Relaxed structures: P42/mnm ZnF2(100) on P31c Si3N4(10-10)

3 cells of ZnF2(100) on 1 of Si3N4(10-10), with [01-1] along [0001]; the film is strained by +2.1% and −3.2% in the plane and +1.0% along its normal. The learned potential PET-MAD placed the film on the substrate, for up to three pairs of terminations. DFT then relaxed up to 6 Å on each side of the interface, with the rest of the substrate held and the rest of the film rigid, and the same atoms of each slab alone.

The interface (48 F, 48 N, 36 Si and 24 Zn atoms), relaxed in r2SCAN+rVV10:
156
Lattice="5.6136 0 0 0 7.7442 0 0 0 53.76" pbc="T T F"
N 0.843 6.242 7.321
N 1.518 1.291 7.504
N 2.784 3.973 7.902
Si 0.678 0.008 8.012
Si 1.839 5.329 8.204
Si 1.753 2.566 8.513
Si 4.159 3.574 9.171
N 0.137 2.799 9.408
N 5.445 0 9.554
N 3.015 2.407 9.711
N 1.544 5.553 9.877
N 4.273 5.07 10.076
Si 5.596 6.179 10.331
Si 5.58 1.431 10.599
Si 2.796 5.232 10.994
Si 2.785 2.238 11.361
N 1.443 1.181 11.573
N 4.348 1.651 11.86
N 2.494 3.848 11.964
N 0.181 6.541 12.019
N 2.994 6.516 12.113
Si 1.587 7.454 12.475
Si 4.447 6.429 13.06
Si 4.447 1.629 13.604
Si 2.806 4.094 13.632
N 4.337 4.9 13.877
N 1.644 0 14.182
N 4.45 0 14.182
N 0.218 2.452 14.203
N 3.025 2.452 14.161
N 1.53 4.9 14.487
Si 5.612 4.094 14.731
Si 1.64 1.629 14.76
Si 1.64 6.429 15.303
Si 4.447 7.431 15.881
N 0.218 6.5 16.295
N 3.025 6.536 16.316
N 5.298 3.872 16.417
N 1.53 1.687 16.493
N 4.337 1.158 16.798
Si 5.612 2.301 17.069
Si 5.612 5.221 17.452
Si 2.806 1.349 17.618
Si 2.806 6.173 18.002
N 1.53 5.03 18.272
N 4.337 5.559 18.578
N 2.491 0 18.653
N 3.025 2.628 18.776
N 0.218 2.664 18.755
Si 1.64 3.558 19.189
Si 4.447 2.557 19.767
Si 2.806 0.222 20.339
Si 4.447 5.501 20.31
N 4.337 1.028 20.583
N 1.644 3.872 20.888
N 4.45 3.872 20.888
N 0.218 6.324 20.91
N 3.025 6.324 20.868
N 1.53 1.028 21.194
Si 5.612 0.222 21.438
Si 1.64 5.501 21.467
Si 1.643 2.557 22.012
Si 4.448 3.559 22.587
N 0.221 2.634 23.001
N 3.025 2.664 23.028
N 5.303 0.009 23.132
N 1.528 5.553 23.194
N 4.337 5.036 23.485
Si 5.611 6.172 23.771
Si 5.609 1.368 24.169
Si 2.816 5.238 24.313
Si 2.812 2.324 24.721
N 1.525 1.181 24.998
N 4.358 1.758 25.303
N 2.527 3.899 25.369
N 3.045 6.545 25.419
N 0.228 6.505 25.459
Si 1.643 7.416 25.822
Si 4.44 6.476 26.485
Si 4.362 1.62 27.041
Si 2.893 4.073 27.042
F 1.644 7.646 27.425
N 4.467 0.044 27.537
N 4.193 5.087 27.468
F 0.114 2.393 27.62
N 3.071 2.511 27.651
F 1.567 4.784 27.702
Zn 5.408 4.357 28.796
Zn 1.913 1.831 28.985
Zn 3.831 6.937 29.097
F 1.287 3.525 29.95
F 5.34 6.016 30.025
F 0.577 0.94 30.142
F 3.258 0.845 30.167
F 4.242 3.497 30.243
F 2.496 6.067 30.221
Zn 4.619 1.79 31.264
Zn 2.671 4.325 31.257
Zn 0.918 6.96 31.26
F 4.902 0.017 32.23
F 2.975 2.6 32.246
F 1.148 5.189 32.265
F 2.055 0.006 32.65
F 0.179 2.587 32.634
F 3.912 5.165 32.634
Zn 1.811 1.786 33.61
Zn 5.553 4.367 33.61
Zn 3.682 6.948 33.61
F 3.467 0.996 34.553
F 1.596 3.578 34.553
F 5.338 6.159 34.553
F 0.662 0.999 35.033
F 4.404 3.58 35.033
F 2.533 6.161 35.033
Zn 4.617 1.787 35.975
Zn 2.746 4.368 35.975
Zn 0.875 6.95 35.975
F 2.962 2.577 36.918
F 1.091 5.158 36.918
F 4.833 7.739 36.918
F 0.154 2.574 37.398
F 3.896 5.155 37.398
F 2.025 7.737 37.398
Zn 1.811 1.786 38.339
Zn 5.553 4.367 38.339
Zn 3.682 6.948 38.339
F 3.467 0.996 39.283
F 1.596 3.578 39.283
F 5.338 6.159 39.283
F 0.662 0.999 39.763
F 4.404 3.58 39.763
F 2.533 6.161 39.763
Zn 4.617 1.787 40.704
Zn 2.746 4.368 40.704
Zn 0.875 6.95 40.704
F 2.934 2.549 41.609
F 1.063 5.13 41.609
F 4.805 7.712 41.609
F 0.124 2.546 42.171
F 3.866 5.127 42.171
F 1.995 7.709 42.171
Zn 1.817 1.79 43.07
Zn 5.559 4.372 43.07
Zn 3.688 6.953 43.07
F 3.535 1.056 43.943
F 1.664 3.637 43.943
F 5.406 6.218 43.943
F 0.783 1.078 44.603
F 4.526 3.659 44.603
F 2.654 6.24 44.603
Zn 4.573 1.775 45.473
Zn 2.702 4.357 45.473
Zn 0.831 6.938 45.473
F 5.029 0.151 46.421
F 3.158 2.733 46.421
F 1.287 5.314 46.421

The strained slab of P42/mnm ZnF2(100) alone (48 F and 24 Zn atoms), relaxed in r2SCAN+rVV10:
72
Lattice="5.6136 0 0 0 7.7442 0 0 0 32" pbc="T T F"
F 2.234 0.182 6.751
F 0.363 2.763 6.751
F 4.105 5.345 6.751
Zn 1.777 1.805 7.697
Zn 5.519 4.386 7.696
Zn 3.648 6.967 7.696
F 3.622 1.12 8.546
F 1.752 3.703 8.545
F 5.493 6.284 8.546
F 0.756 1.096 9.232
F 4.499 3.678 9.232
F 2.627 6.259 9.232
Zn 4.638 1.823 10.09
Zn 2.767 4.404 10.09
Zn 0.896 6.986 10.09
F 2.944 2.577 10.984
F 1.072 5.158 10.983
F 4.815 7.739 10.984
F 2.01 0.001 11.55
F 0.138 2.583 11.551
F 3.881 5.164 11.55
Zn 1.826 1.822 12.449
Zn 5.569 4.403 12.449
Zn 3.697 6.985 12.449
F 3.482 1.033 13.393
F 1.611 3.614 13.393
F 5.353 6.196 13.393
F 0.677 1.035 13.873
F 4.419 3.616 13.873
F 2.548 6.198 13.873
Zn 4.632 1.823 14.814
Zn 2.761 4.405 14.814
Zn 0.89 6.986 14.814
F 4.848 0.032 15.757
F 2.977 2.613 15.757
F 1.106 5.194 15.757
F 2.04 0.029 16.237
F 0.169 2.61 16.237
F 3.911 5.192 16.237
Zn 1.826 1.822 17.179
Zn 5.569 4.403 17.179
Zn 3.697 6.985 17.179
F 3.482 1.033 18.123
F 1.611 3.614 18.123
F 5.353 6.196 18.123
F 0.677 1.035 18.602
F 4.419 3.616 18.602
F 2.548 6.198 18.602
Zn 4.632 1.823 19.544
Zn 2.761 4.405 19.544
Zn 0.89 6.986 19.544
F 4.82 0.004 20.449
F 2.949 2.585 20.449
F 1.078 5.167 20.449
F 2.01 0.001 21.011
F 0.139 2.582 21.011
F 3.881 5.164 21.011
Zn 1.832 1.827 21.91
Zn 5.574 4.408 21.91
Zn 3.703 6.989 21.91
F 3.55 1.092 22.783
F 1.679 3.673 22.783
F 5.421 6.255 22.783
F 0.798 1.114 23.442
F 4.54 3.695 23.442
F 2.669 6.277 23.442
Zn 4.588 1.812 24.313
Zn 2.717 4.393 24.313
Zn 0.846 6.974 24.313
F 5.044 0.188 25.261
F 3.173 2.769 25.261
F 1.302 5.35 25.261
